Relaxed point defects in TbLa2Al6 (P6/mmm)

Each is one defect in a periodic cell, named by the atoms that it adds and removes. Nearby atoms may have rearranged, and its site needn't be the most stable one. Unless it was free, the lattice is the bulk crystal's, which may come from another functional.

One interstitial H atom (Al6HLa2Tb), relaxed in r2SCAN with the lattice free:
10
Lattice="2.2847 3.9573 0.0001 2.2847 -3.9573 -0.0001 0 0.0002 -11.6208" pbc="T T T"
Al 2.284 -1.449 -10.074
Al 2.284 1.189 -9.969
H 2.284 1.189 -8.08
La 2.284 3.827 -7.923
Al 2.284 -1.449 -5.86
Al 2.284 1.189 -5.696
La 2.284 3.827 -3.808
Al 2.284 1.189 -1.851
Al 2.284 -1.449 -1.676
Tb 2.284 3.827 -0.04
